Relaxed structures from a DFT study of the reaction As4(g) → As4* (adsorption of a growth species) on H-covered GaP(001)-2×2; one H on each dimer

They can include metastable forms, forms that only their symmetry keeps from distorting, and reference structures, such as a clean host or a free molecule. Many lattices were held, and may come from another functional. Learned potentials proposed many of the starting structures, and made any amorphous part.

A slab (4 As, 24 Ga, 16 H and 32 P atoms), relaxed in r2SCAN+rVV10 with the first 28 atoms held:
76
Lattice="10.8736 0 0 0 10.8736 0 0 0 25" pbc="T T F"
H 0.59 0.59 6
H 6.027 0.59 6
H 2.128 2.128 6
H 7.565 2.128 6
H 4.846 4.846 6
H 10.283 4.846 6
H 0.59 6.027 6
H 6.027 6.027 6
H 2.128 7.565 6
H 7.565 7.565 6
H 4.846 10.283 6
H 10.283 10.283 6
P 1.359 1.359 6.929
P 6.796 1.359 6.929
P 4.078 4.078 6.929
P 9.514 4.078 6.929
P 1.359 6.796 6.929
P 6.796 6.796 6.929
P 4.078 9.514 6.929
P 9.514 9.514 6.929
Ga 2.718 0 8.288
Ga 8.155 0 8.288
Ga 0 2.718 8.288
Ga 5.437 2.718 8.288
Ga 2.718 5.437 8.288
Ga 8.155 5.437 8.288
Ga 0 8.155 8.288
Ga 5.437 8.155 8.288
P 6.868 4.029 9.643
P 1.351 4.11 9.641
P 1.43 9.467 9.641
P 6.79 9.549 9.641
P 4.115 1.35 9.65
P 9.464 1.433 9.652
P 9.55 6.785 9.651
P 4.029 6.869 9.65
Ga 0.027 0.021 10.844
Ga 5.465 5.458 10.844
Ga 2.77 2.776 10.896
Ga 8.206 8.213 10.897
Ga 5.481 0.027 11.122
Ga 0.031 5.451 11.122
Ga 8.203 2.782 11.17
Ga 2.769 8.223 11.164
P 1.391 1.39 12.136
P 6.828 6.827 12.138
P 4.127 4.124 12.176
P 9.56 9.563 12.177
P 6.834 1.399 12.586
P 9.558 4.121 12.609
P 1.393 6.829 12.562
P 4.134 9.567 12.592
Ga 2.701 0.26 13.712
Ga 0.106 2.529 13.725
Ga 5.271 2.828 13.747
Ga 2.96 5.424 13.722
Ga 8.117 5.692 13.729
Ga 5.546 7.983 13.717
Ga 10.707 8.243 13.723
Ga 8.408 10.855 13.744
P 2.022 3.489 14.837
P 7.473 8.913 14.848
P 0.8 10.159 14.829
P 6.18 4.781 14.859
P 4.611 6.349 15.143
P 9.042 7.343 15.149
P 10.105 0.853 15.156
P 3.588 1.919 15.151
H 1.68 3.817 16.171
H 6.51 4.495 16.203
H 7.132 9.232 16.184
H 1.139 9.836 16.164
As 6.834 1.512 16.866
As 8.678 3.001 17.402
As 8.221 1.096 18.809
As 6.667 2.982 18.786

A slab (4 As, 24 Ga, 16 H and 32 P atoms), relaxed in r2SCAN+rVV10 with the first 28 atoms held:
76
Lattice="10.8736 0 0 0 10.8736 0 0 0 25" pbc="T T F"
H 0.59 0.59 6
H 6.027 0.59 6
H 2.128 2.128 6
H 7.565 2.128 6
H 4.846 4.846 6
H 10.283 4.846 6
H 0.59 6.027 6
H 6.027 6.027 6
H 2.128 7.565 6
H 7.565 7.565 6
H 4.846 10.283 6
H 10.283 10.283 6
P 1.359 1.359 6.929
P 6.796 1.359 6.929
P 4.078 4.078 6.929
P 9.514 4.078 6.929
P 1.359 6.796 6.929
P 6.796 6.796 6.929
P 4.078 9.514 6.929
P 9.514 9.514 6.929
Ga 2.718 0 8.288
Ga 8.155 0 8.288
Ga 0 2.718 8.288
Ga 5.437 2.718 8.288
Ga 2.718 5.437 8.288
Ga 8.155 5.437 8.288
Ga 0 8.155 8.288
Ga 5.437 8.155 8.288
P 6.868 4.03 9.643
P 1.351 4.11 9.641
P 1.429 9.468 9.641
P 6.79 9.548 9.642
P 4.114 1.35 9.651
P 9.465 1.435 9.652
P 9.55 6.785 9.651
P 4.028 6.87 9.65
Ga 0.029 0.024 10.844
Ga 5.466 5.459 10.843
Ga 2.768 2.775 10.897
Ga 8.206 8.211 10.897
Ga 5.48 0.025 11.121
Ga 0.032 5.451 11.124
Ga 8.209 2.789 11.17
Ga 2.767 8.222 11.164
P 1.389 1.393 12.142
P 6.828 6.826 12.141
P 4.126 4.126 12.173
P 9.563 9.562 12.174
P 6.839 1.402 12.578
P 9.563 4.125 12.616
P 1.392 6.827 12.565
P 4.131 9.567 12.591
Ga 2.701 0.259 13.714
Ga 0.113 2.537 13.74
Ga 5.274 2.826 13.734
Ga 2.962 5.421 13.725
Ga 8.117 5.696 13.738
Ga 5.541 7.983 13.715
Ga 10.707 8.245 13.724
Ga 8.412 10.863 13.731
P 2.045 3.48 14.849
P 7.461 8.936 14.835
P 0.796 10.159 14.833
P 6.179 4.774 14.858
P 3.611 1.907 15.146
P 4.613 6.346 15.146
P 10.101 0.854 15.157
P 9.027 7.368 15.15
H 1.714 3.803 16.186
H 6.485 4.461 16.203
H 7.117 9.261 16.169
H 1.133 9.835 16.168
As 9.52 4.193 16.83
As 8.023 2.375 17.429
As 9.968 2.824 18.782
As 8.106 4.406 18.783
